Relaxed structures from a DFT study of these cases:
- octylphosphonic acid adsorbed on amorphous Al2O3 with 7.2 OH per nm²
- the reaction OH* + OctPO3H2 → C8H18O3P* + H2O (OctPO3H2 = octylphosphonic acid) on amorphous Al2O3 with 7.2 OH per nm²
- the reaction OctPO3H2 → C8H18O3P* + H* (by O-H scission; OctPO3H2 = octylphosphonic acid) on amorphous Al2O3 with 7.2 OH per nm²

They can include metastable forms and reference structures, such as a clean host or a free molecule. Learned potentials proposed many of the starting structures, and made any amorphous part.

A slab (Al72C8H47O125P), relaxed in r2SCAN+rVV10 with the first 104 atoms held:
253
Lattice="14.9465 0 0 -0.4733 14.8365 0 0 0 35" pbc="T T F"
H 10.179 3.767 6
H 2.469 11.185 6
H 1.038 0.044 6.198
H 8.275 7.462 6.198
H 3.041 3.541 6.731
H 10.277 10.959 6.731
O 0.355 0.411 6.761
O 10.582 3.503 6.828
O 7.592 7.829 6.761
O 2.872 10.921 6.828
H 12.92 3.476 7.071
H 5.21 10.894 7.071
O 3.419 3.941 7.52
O 10.655 11.36 7.52
H 5.532 0.909 7.611
H 12.769 8.327 7.611
O 12.959 4.206 7.703
H 6.51 6.627 7.696
O 5.249 11.624 7.703
H 13.746 14.045 7.696
O 0.908 3.279 7.923
O 9.609 5.759 7.856
O 8.144 10.697 7.923
O 1.899 13.177 7.856
O 2.869 1.349 8.008
O 5.553 1.782 8.013
O 10.106 8.767 8.008
O 12.79 9.2 8.013
O 9.796 0.95 8.106
Al 0.861 1.464 8.097
Al 9.611 2.621 8.104
O 7.967 3.343 8.13
Al 11.228 4.802 8.081
O 2.086 8.368 8.106
Al 8.097 8.882 8.097
Al 1.901 10.039 8.104
O 0.257 10.761 8.13
Al 3.518 12.22 8.081
O 6.422 5.827 8.281
O 13.659 13.245 8.281
Al 8.092 5.105 8.485
Al 0.382 12.523 8.485
Al 4.02 2.601 8.626
O 11.853 6.381 8.639
Al 11.257 10.019 8.626
O 4.143 13.8 8.639
O 14.058 1.818 8.656
O 6.348 9.236 8.656
Al 2.06 4.405 8.78
Al 10.14 7.227 8.85
Al 9.296 11.824 8.78
Al 2.43 14.646 8.85
Al 14.329 3.702 8.858
Al 6.62 11.12 8.858
O 3.364 5.818 9.201
O 10.6 13.236 9.201
Al 6.812 2.434 9.336
O 10.482 3.667 9.326
Al 14.048 9.853 9.336
O 2.772 11.086 9.326
Al 10.332 0.011 9.432
O 1.192 0.202 9.424
Al 2.622 7.429 9.432
O 8.428 7.62 9.424
O 5.396 3.583 9.509
O 0.506 5.039 9.528
Al 5.085 5.312 9.5
O 12.633 11.001 9.509
O 7.743 12.458 9.528
Al 12.322 12.73 9.5
O 2.82 3.28 9.972
O 10.057 10.698 9.972
Al 12.64 7.015 10.114
Al 4.93 14.433 10.114
O 6.635 0.832 10.174
Al 13.199 1.684 10.16
O 8.344 5.219 10.245
O 13.872 8.251 10.174
Al 5.489 9.102 10.16
O 0.634 12.638 10.245
O 11.574 0.961 10.329
O 3.864 8.38 10.329
O 13.266 3.426 10.36
O 5.556 10.844 10.36
O 3.74 0.205 10.503
O 10.977 7.623 10.503
O 8.234 2.634 10.619
O 0.524 10.052 10.619
Al 7.493 6.852 10.739
O 1.411 7.275 10.674
Al -0.216 14.27 10.739
O 8.648 14.694 10.674
Al 9.451 3.925 10.782
Al 1.741 11.344 10.782
O 5.783 6.028 10.955
O 13.02 13.446 10.955
O 13.334 5.786 11.122
O 5.624 13.205 11.122
Al 0.322 5.853 11.183
Al 7.559 13.271 11.183
O 14.385 0.993 11.252
O 6.675 8.411 11.252
Al 7.978 1.094 11.604
Al 0.268 8.512 11.604
Al 2.661 3.551 11.642
Al 9.892 10.982 11.646
Al 12.51 4.326 11.701
Al 4.803 11.75 11.711
O 10.703 4.459 11.957
O 2.992 11.883 11.951
Al 2.939 0.411 12.085
Al 11.053 0.926 12.081
Al 10.176 7.839 12.088
Al 3.344 8.315 12.076
O 1.127 4.384 12.188
O 8.623 6.932 12.209
O 8.36 11.807 12.208
O 0.907 14.37 12.207
O 4.009 4.327 12.495
O 11.254 11.758 12.501
O 9.551 1.696 12.574
O 2.816 2.098 12.578
O 0.136 6.923 12.616
O 1.845 9.115 12.561
O 10.067 9.529 12.583
O 7.377 14.337 12.631
O 6.626 1.697 12.742
O 12.368 2.049 12.659
Al 5.185 5.736 12.689
O 4.65 9.411 12.673
Al 12.43 13.181 12.683
O 13.917 9.115 12.814
Al 13.964 1.238 12.902
Al 6.252 8.641 12.9
O 3.695 6.891 13.06
O 10.969 14.342 13.054
O 11.391 7.217 13.172
O 3.639 14.609 13.217
O 6.655 4.754 13.307
O 13.918 12.198 13.312
O 12.694 4.534 13.512
O 6.223 7.047 13.527
O 5.011 11.889 13.495
O 13.478 14.477 13.524
Al 7.816 6.276 13.702
Al 0.147 13.723 13.72
Al 5.44 0.767 13.763
Al 6.649 3.098 13.821
Al 10.826 4.842 13.815
Al 12.656 8.213 13.799
Al 13.85 10.558 13.795
Al 3.203 12.315 13.833
Al 0.684 3.851 13.865
Al 7.871 11.288 13.892
O 14.487 2.523 13.958
Al 3.684 3.426 14.041
O 6.811 9.889 13.965
Al 10.886 10.858 14.046
Al 9.486 2.037 14.321
O 9.102 5.151 14.348
Al 0.327 6.878 14.318
Al 1.83 9.467 14.285
Al 7.56 14.285 14.339
Al 4.855 10.225 14.425
O 1.5 12.726 14.399
O 5.068 2.438 14.491
Al 12.565 2.797 14.456
O 10.798 3.164 14.541
O 12.306 9.896 14.495
O 3.084 10.61 14.556
H 8.681 4.24 14.661
O 8.075 2.91 14.797
O 2.063 3.157 14.78
O 0.098 5.209 14.798
O 0.4 10.428 14.792
O 9.274 10.567 14.784
H 0.814 11.366 14.804
O 9.509 0.312 14.887
O 4.016 5.078 14.899
Al 3.496 6.964 14.924
O 13.622 7.228 14.931
O 8.558 7.459 14.902
O 1.754 7.775 14.88
O 11.207 12.508 14.904
O 7.336 12.631 14.88
Al 10.759 14.408 14.919
O 1.23 0.114 14.971
O 5.95 14.734 14.966
Al 13.154 5.44 15.092
O 12.328 1.106 15.152
O 4.561 8.495 15.157
O 11.38 5.756 15.327
O 3.759 13.181 15.381
Al 8.75 9.064 15.614
Al 5.532 12.881 15.56
Al 2.198 13.999 15.641
Al 1.546 1.694 15.681
Al 9.866 6.54 15.849
O 13.112 3.801 15.944
H 4.058 5.018 15.87
O 5.404 11.065 15.945
H 11.275 12.475 15.876
H 12.564 0.996 16.084
H 4.774 8.463 16.098
O 3.062 0.887 16.274
H 13.925 3.429 16.347
O 10.289 8.321 16.291
H 6.178 10.661 16.388
H 6.049 0.746 16.53
O 3.497 6.653 16.68
O 10.945 14.155 16.687
H 3.85 1.142 16.78
O 0.398 2.3 16.834
O 7.617 9.575 16.827
H 10.797 8.599 17.056
H 12.93 9.154 17.058
H 2.825 7.047 17.235
O 9.2 5.932 17.309
O 1.788 13.334 17.321
O 5.818 13.314 17.304
H 10.247 14.432 17.279
O 5.611 0.879 17.406
H 10.943 10.768 17.428
H 1.763 12.372 17.358
H 0.234 1.819 17.646
H 9.294 5.014 17.557
H 7.452 8.978 17.559
H 9.202 12.546 17.832
H 2.648 13.633 17.946
C 13.152 9.266 18.123
H 13.862 10.092 18.215
P 5.124 14.32 18.212
H 7.894 14.614 18.393
H 13.653 8.356 18.456
C 11.179 10.825 18.502
H 11.864 11.675 18.604
O 3.713 14.027 18.644
H 11.207 8.698 18.905
C 11.897 9.553 18.941
C 9.321 12.48 18.921
H 9.153 10.337 19.05
H 7.206 12.188 19.111
H 10.059 13.243 19.197
C 9.894 11.114 19.27
C 7.629 14.286 19.405
C 7.984 12.807 19.567
C 6.146 14.575 19.665
H 6.448 0.771 19.98
H 12.161 9.646 20
H 8.715 0.044 20.089
H 10.094 11.063 20.347
H 5.758 13.932 20.459
H 8.004 12.561 20.635

A slab (Al72C8H47O125P), relaxed in r2SCAN+rVV10 with the first 104 atoms held:
253
Lattice="14.9465 0 0 -0.4733 14.8365 0 0 0 35" pbc="T T F"
H 10.179 3.767 6
H 2.469 11.185 6
H 1.038 0.044 6.198
H 8.275 7.462 6.198
H 3.041 3.541 6.731
H 10.277 10.959 6.731
O 0.355 0.411 6.761
O 10.582 3.503 6.828
O 7.592 7.829 6.761
O 2.872 10.921 6.828
H 12.92 3.476 7.071
H 5.21 10.894 7.071
O 3.419 3.941 7.52
O 10.655 11.36 7.52
H 5.532 0.909 7.611
H 12.769 8.327 7.611
O 12.959 4.206 7.703
H 6.51 6.627 7.696
O 5.249 11.624 7.703
H 13.746 14.045 7.696
O 0.908 3.279 7.923
O 9.609 5.759 7.856
O 8.144 10.697 7.923
O 1.899 13.177 7.856
O 2.869 1.349 8.008
O 5.553 1.782 8.013
O 10.106 8.767 8.008
O 12.79 9.2 8.013
O 9.796 0.95 8.106
Al 0.861 1.464 8.097
Al 9.611 2.621 8.104
O 7.967 3.343 8.13
Al 11.228 4.802 8.081
O 2.086 8.368 8.106
Al 8.097 8.882 8.097
Al 1.901 10.039 8.104
O 0.257 10.761 8.13
Al 3.518 12.22 8.081
O 6.422 5.827 8.281
O 13.659 13.245 8.281
Al 8.092 5.105 8.485
Al 0.382 12.523 8.485
Al 4.02 2.601 8.626
O 11.853 6.381 8.639
Al 11.257 10.019 8.626
O 4.143 13.8 8.639
O 14.058 1.818 8.656
O 6.348 9.236 8.656
Al 2.06 4.405 8.78
Al 10.14 7.227 8.85
Al 9.296 11.824 8.78
Al 2.43 14.646 8.85
Al 14.329 3.702 8.858
Al 6.62 11.12 8.858
O 3.364 5.818 9.201
O 10.6 13.236 9.201
Al 6.812 2.434 9.336
O 10.482 3.667 9.326
Al 14.048 9.853 9.336
O 2.772 11.086 9.326
Al 10.332 0.011 9.432
O 1.192 0.202 9.424
Al 2.622 7.429 9.432
O 8.428 7.62 9.424
O 5.396 3.583 9.509
O 0.506 5.039 9.528
Al 5.085 5.312 9.5
O 12.633 11.001 9.509
O 7.743 12.458 9.528
Al 12.322 12.73 9.5
O 2.82 3.28 9.972
O 10.057 10.698 9.972
Al 12.64 7.015 10.114
Al 4.93 14.433 10.114
O 6.635 0.832 10.174
Al 13.199 1.684 10.16
O 8.344 5.219 10.245
O 13.872 8.251 10.174
Al 5.489 9.102 10.16
O 0.634 12.638 10.245
O 11.574 0.961 10.329
O 3.864 8.38 10.329
O 13.266 3.426 10.36
O 5.556 10.844 10.36
O 3.74 0.205 10.503
O 10.977 7.623 10.503
O 8.234 2.634 10.619
O 0.524 10.052 10.619
Al 7.493 6.852 10.739
O 1.411 7.275 10.674
Al -0.216 14.27 10.739
O 8.648 14.694 10.674
Al 9.451 3.925 10.782
Al 1.741 11.344 10.782
O 5.783 6.028 10.955
O 13.02 13.446 10.955
O 13.334 5.786 11.122
O 5.624 13.205 11.122
Al 0.322 5.853 11.183
Al 7.559 13.271 11.183
O 14.385 0.993 11.252
O 6.675 8.411 11.252
Al 7.978 1.094 11.604
Al 0.268 8.512 11.604
Al 2.663 3.556 11.643
Al 12.509 4.335 11.698
Al 9.865 10.919 11.659
Al 4.814 11.746 11.694
O 10.702 4.453 11.966
O 3.007 11.873 11.955
Al 2.929 0.412 12.09
Al 11.032 0.924 12.069
Al 10.127 7.818 12.068
Al 3.371 8.34 12.092
O 1.122 4.37 12.197
O 8.61 6.851 12.203
O 8.366 11.848 12.174
O 0.899 14.354 12.235
O 4.002 4.339 12.511
O 9.7 9.435 12.475
O 11.217 11.698 12.537
O 9.542 1.722 12.559
O 2.815 2.103 12.584
O 0.147 6.923 12.619
O 1.866 9.12 12.568
O 7.363 14.355 12.608
O 12.354 2.017 12.687
Al 5.191 5.756 12.688
O 4.695 9.449 12.688
Al 12.41 13.159 12.72
O 6.633 1.704 12.773
O 13.91 9.132 12.799
Al 13.958 1.231 12.892
Al 6.31 8.665 12.903
O 10.912 14.335 13.038
O 3.732 6.917 13.073
O 11.374 7.312 13.178
O 3.656 14.617 13.193
O 6.633 4.77 13.343
O 13.936 12.19 13.263
O 12.694 4.513 13.506
O 6.243 7.074 13.539
O 5.024 11.934 13.498
O 13.455 14.487 13.535
Al 7.824 6.282 13.715
Al 5.427 0.784 13.78
Al 6.633 3.113 13.842
Al 10.824 4.805 13.824
Al 12.663 8.265 13.805
Al 13.952 10.559 13.836
Al 7.983 11.272 13.832
Al 3.159 12.268 13.798
Al 0.089 13.696 13.752
Al 0.676 3.833 13.876
O 14.482 2.495 13.968
O 6.855 9.927 13.975
Al 3.659 3.425 14.051
Al 11.053 11.083 14.212
Al 9.46 2.064 14.299
Al 0.338 6.887 14.322
Al 1.808 9.472 14.31
Al 7.58 14.303 14.302
O 9.105 5.154 14.371
O 1.444 12.608 14.378
O 5.051 2.445 14.509
Al 12.567 2.761 14.476
O 12.355 9.951 14.532
Al 4.882 10.197 14.464
O 3.123 10.593 14.544
O 10.801 3.138 14.561
H 8.67 4.252 14.695
H 1.021 11.684 14.703
O 9.488 0.353 14.848
O 8.062 2.932 14.814
O 2.043 3.113 14.806
O 0.104 5.208 14.795
O 0.429 10.381 14.811
O 9.415 10.665 14.773
O 7.381 12.624 14.78
O 11.599 12.71 14.837
O 3.934 5.075 14.926
Al 3.51 6.975 14.939
O 13.624 7.231 14.916
O 8.598 7.493 14.889
O 1.793 7.752 14.883
Al 10.745 14.422 14.901
O 5.93 14.632 14.913
O 1.329 0.042 14.963
Al 13.166 5.441 15.07
Al 5.503 12.838 15.071
O 12.32 1.062 15.244
O 4.611 8.511 15.191
O 11.391 5.751 15.298
O 3.74 13.159 15.317
H 12.43 12.735 15.463
Al 8.856 9.113 15.559
Al 1.522 1.641 15.686
Al 9.895 6.562 15.825
Al 2.226 13.954 15.773
O 13.116 3.795 15.924
H 3.961 5.023 15.899
O 5.455 11.201 15.937
H 12.825 0.912 16.061
H 4.864 8.403 16.116
O 13.675 12.927 16.22
O 10.356 8.34 16.264
H 6.279 10.821 16.313
O 3.049 0.872 16.361
H 13.901 3.415 16.369
O 3.6 6.692 16.707
O 7.708 9.678 16.741
O 10.434 14.056 16.669
O 0.321 2.161 16.82
H 3.698 1.177 16.995
H 10.925 8.625 16.983
H 9.685 14.547 17.014
H 13.204 10.42 17.171
O 9.239 5.954 17.292
H 2.988 7.142 17.287
O 1.823 13.147 17.286
H 2.164 12.255 17.375
H 11.554 14.386 17.399
H 0.007 1.555 17.497
H 9.337 5.032 17.527
H 12.835 7.955 17.505
H 7.498 9.088 17.468
P 13.429 13.324 17.661
H 12.171 5.509 17.759
O 12.534 14.604 17.789
H 11.564 3.059 17.977
H 0.677 13.392 17.968
H 11.522 12.02 18.121
C 13.167 10.614 18.248
O -0.236 13.669 18.446
C 12.553 11.992 18.493
C 12.869 8.101 18.595
H 14.207 10.599 18.594
H 11.318 9.606 18.691
C 12.422 5.6 18.822
H 13.505 5.434 18.907
H 13.929 8.009 18.859
C 12.385 9.505 18.943
H 12.971 2.861 19.011
C 11.908 3.117 19.013
H 10.996 7.162 19.115
C 12.068 7.005 19.291
H 11.388 2.352 19.593
C 11.678 4.51 19.585
H 10.608 4.746 19.572
H 12.514 12.229 19.561
H 12.427 9.645 20.029
H 12.217 7.085 20.375
H 11.981 4.536 20.637

A slab (Al72C8H47O125P), relaxed in r2SCAN+rVV10 with the first 104 atoms held:
253
Lattice="14.9465 0 0 -0.4733 14.8365 0 0 0 35" pbc="T T F"
H 10.179 3.767 6
H 2.469 11.185 6
H 1.038 0.044 6.198
H 8.275 7.462 6.198
H 3.041 3.541 6.731
H 10.277 10.959 6.731
O 0.355 0.411 6.761
O 10.582 3.503 6.828
O 7.592 7.829 6.761
O 2.872 10.921 6.828
H 12.92 3.476 7.071
H 5.21 10.894 7.071
O 3.419 3.941 7.52
O 10.655 11.36 7.52
H 5.532 0.909 7.611
H 12.769 8.327 7.611
O 12.959 4.206 7.703
H 6.51 6.627 7.696
O 5.249 11.624 7.703
H 13.746 14.045 7.696
O 0.908 3.279 7.923
O 9.609 5.759 7.856
O 8.144 10.697 7.923
O 1.899 13.177 7.856
O 2.869 1.349 8.008
O 5.553 1.782 8.013
O 10.106 8.767 8.008
O 12.79 9.2 8.013
O 9.796 0.95 8.106
Al 0.861 1.464 8.097
Al 9.611 2.621 8.104
O 7.967 3.343 8.13
Al 11.228 4.802 8.081
O 2.086 8.368 8.106
Al 8.097 8.882 8.097
Al 1.901 10.039 8.104
O 0.257 10.761 8.13
Al 3.518 12.22 8.081
O 6.422 5.827 8.281
O 13.659 13.245 8.281
Al 8.092 5.105 8.485
Al 0.382 12.523 8.485
Al 4.02 2.601 8.626
O 11.853 6.381 8.639
Al 11.257 10.019 8.626
O 4.143 13.8 8.639
O 14.058 1.818 8.656
O 6.348 9.236 8.656
Al 2.06 4.405 8.78
Al 10.14 7.227 8.85
Al 9.296 11.824 8.78
Al 2.43 14.646 8.85
Al 14.329 3.702 8.858
Al 6.62 11.12 8.858
O 3.364 5.818 9.201
O 10.6 13.236 9.201
Al 6.812 2.434 9.336
O 10.482 3.667 9.326
Al 14.048 9.853 9.336
O 2.772 11.086 9.326
Al 10.332 0.011 9.432
O 1.192 0.202 9.424
Al 2.622 7.429 9.432
O 8.428 7.62 9.424
O 5.396 3.583 9.509
O 0.506 5.039 9.528
Al 5.085 5.312 9.5
O 12.633 11.001 9.509
O 7.743 12.458 9.528
Al 12.322 12.73 9.5
O 2.82 3.28 9.972
O 10.057 10.698 9.972
Al 12.64 7.015 10.114
Al 4.93 14.433 10.114
O 6.635 0.832 10.174
Al 13.199 1.684 10.16
O 8.344 5.219 10.245
O 13.872 8.251 10.174
Al 5.489 9.102 10.16
O 0.634 12.638 10.245
O 11.574 0.961 10.329
O 3.864 8.38 10.329
O 13.266 3.426 10.36
O 5.556 10.844 10.36
O 3.74 0.205 10.503
O 10.977 7.623 10.503
O 8.234 2.634 10.619
O 0.524 10.052 10.619
Al 7.493 6.852 10.739
O 1.411 7.275 10.674
Al -0.216 14.27 10.739
O 8.648 14.694 10.674
Al 9.451 3.925 10.782
Al 1.741 11.344 10.782
O 5.783 6.028 10.955
O 13.02 13.446 10.955
O 13.334 5.786 11.122
O 5.624 13.205 11.122
Al 0.322 5.853 11.183
Al 7.559 13.271 11.183
O 14.385 0.993 11.252
O 6.675 8.411 11.252
Al 7.978 1.094 11.604
Al 0.268 8.512 11.604
Al 9.902 10.977 11.643
Al 2.622 3.5 11.654
Al 12.517 4.332 11.701
Al 4.801 11.75 11.7
O 10.714 4.441 11.958
O 2.993 11.872 11.968
Al 2.895 0.397 12.069
Al 11.085 0.914 12.087
Al 10.177 7.834 12.092
Al 3.329 8.344 12.07
O 1.125 4.421 12.175
O 8.614 6.96 12.216
O 8.359 11.792 12.195
O 0.901 14.272 12.204
O 2.491 2.018 12.485
O 3.984 4.273 12.515
O 11.242 11.761 12.51
O 9.577 1.697 12.562
O 0.135 6.934 12.614
O 1.836 9.14 12.56
O 10.062 9.528 12.588
O 7.38 14.339 12.616
O 12.399 2.019 12.696
Al 5.173 5.74 12.72
O 4.653 9.439 12.684
Al 12.431 13.17 12.689
O 6.703 1.703 12.837
O 13.876 9.124 12.775
Al 14.017 1.244 12.904
Al 6.254 8.636 12.899
O 3.685 6.919 13.034
O 10.962 14.332 13.077
O 6.715 4.763 13.226
O 11.38 7.209 13.192
O 3.671 14.72 13.176
O 13.876 12.187 13.34
O 12.722 4.511 13.507
O 6.23 7.048 13.532
O 4.987 11.933 13.511
O 13.478 14.49 13.54
Al 7.838 6.268 13.727
Al 0.116 13.698 13.715
Al 5.423 0.835 13.818
Al 6.663 3.159 13.81
Al 0.731 3.854 13.837
Al 10.84 4.855 13.822
Al 12.674 8.202 13.789
Al 13.877 10.53 13.843
Al 3.113 12.221 13.829
Al 7.914 11.252 13.871
O 14.557 2.504 13.977
O 6.775 9.912 13.974
Al 10.9 10.836 14.045
Al 3.788 3.652 14.186
Al 9.557 2.033 14.29
Al 0.353 6.879 14.312
Al 1.758 9.473 14.302
Al 7.567 14.293 14.316
O 9.191 5.263 14.366
O 1.396 12.57 14.378
O 5.103 2.528 14.517
Al 12.593 2.78 14.467
O 12.297 9.868 14.513
Al 4.862 10.185 14.472
O 10.828 3.166 14.561
O 3.098 10.552 14.56
H 0.961 11.66 14.698
O 8.141 2.981 14.803
O 2.162 3.238 14.773
O 0.137 5.202 14.786
O 4.358 5.271 14.8
O 0.363 10.35 14.812
O 9.282 10.544 14.797
O 7.338 12.621 14.799
O 1.368 0.075 14.884
O 9.482 0.339 14.881
H 8.525 3.926 14.881
Al 3.532 6.984 14.904
O 13.65 7.218 14.92
O 1.8 7.762 14.856
O 11.183 12.494 14.927
Al 10.748 14.386 14.941
O 5.916 14.647 14.928
O 8.471 7.477 14.98
Al 13.2 5.424 15.083
Al 5.451 12.854 15.081
O 12.307 1.085 15.2
O 4.631 8.479 15.231
O 3.68 13.17 15.305
O 11.453 5.74 15.352
H 5.175 5.199 15.475
Al 1.613 1.691 15.568
Al 9.863 6.489 15.714
Al 8.751 9.061 15.663
Al 2.182 13.978 15.831
O 13.164 3.773 15.942
O 5.4 11.215 15.942
H 11.209 12.441 15.899
H 5.221 8.31 15.977
H 12.46 1.028 16.153
O 6.337 5.078 16.24
O 3.127 0.927 16.27
H 13.989 3.396 16.318
O 10.275 8.276 16.291
H 6.197 10.832 16.364
O 3.268 6.589 16.651
O 10.792 14.131 16.713
O 0.471 2.248 16.752
H 10.999 8.58 16.837
O 7.533 9.597 16.785
H 7.207 2.326 16.927
H 3.588 1.172 17.073
H 2.64 7.163 17.094
H 10.044 14.403 17.244
H 7.636 14.727 17.233
O 9.436 5.732 17.26
O 1.525 13.403 17.308
H 0.241 1.648 17.464
H 10.064 5.048 17.503
H 4.866 2.991 17.585
H 4.211 6.137 17.561
H 1.661 12.504 17.6
H 5.766 0.474 17.73
P 6.128 4.972 17.744
H 7.474 9.191 17.65
H 8.548 12.259 17.734
C 6.894 2.3 17.974
H 8.263 5.544 17.977
C 5.738 3.271 18.19
O 4.958 5.84 18.26
H 6.25 12.898 18.294
C 7.306 14.786 18.278
C 6.566 0.866 18.372
O 7.382 5.382 18.545
H 9.661 10.113 18.467
H 7.75 2.645 18.563
H 8.609 0.41 18.831
C 8.318 12.511 18.777
C 7.073 13.388 18.833
H 5.418 3.273 19.237
H 9.177 13.081 19.152
H 7.312 10.674 19.251
H 6.182 0.849 19.4
C 9.438 10.361 19.508
C 8.191 11.231 19.592
H 10.306 10.887 19.911
H 6.736 13.475 19.873
H 9.325 9.427 20.061
H 7.994 11.488 20.638
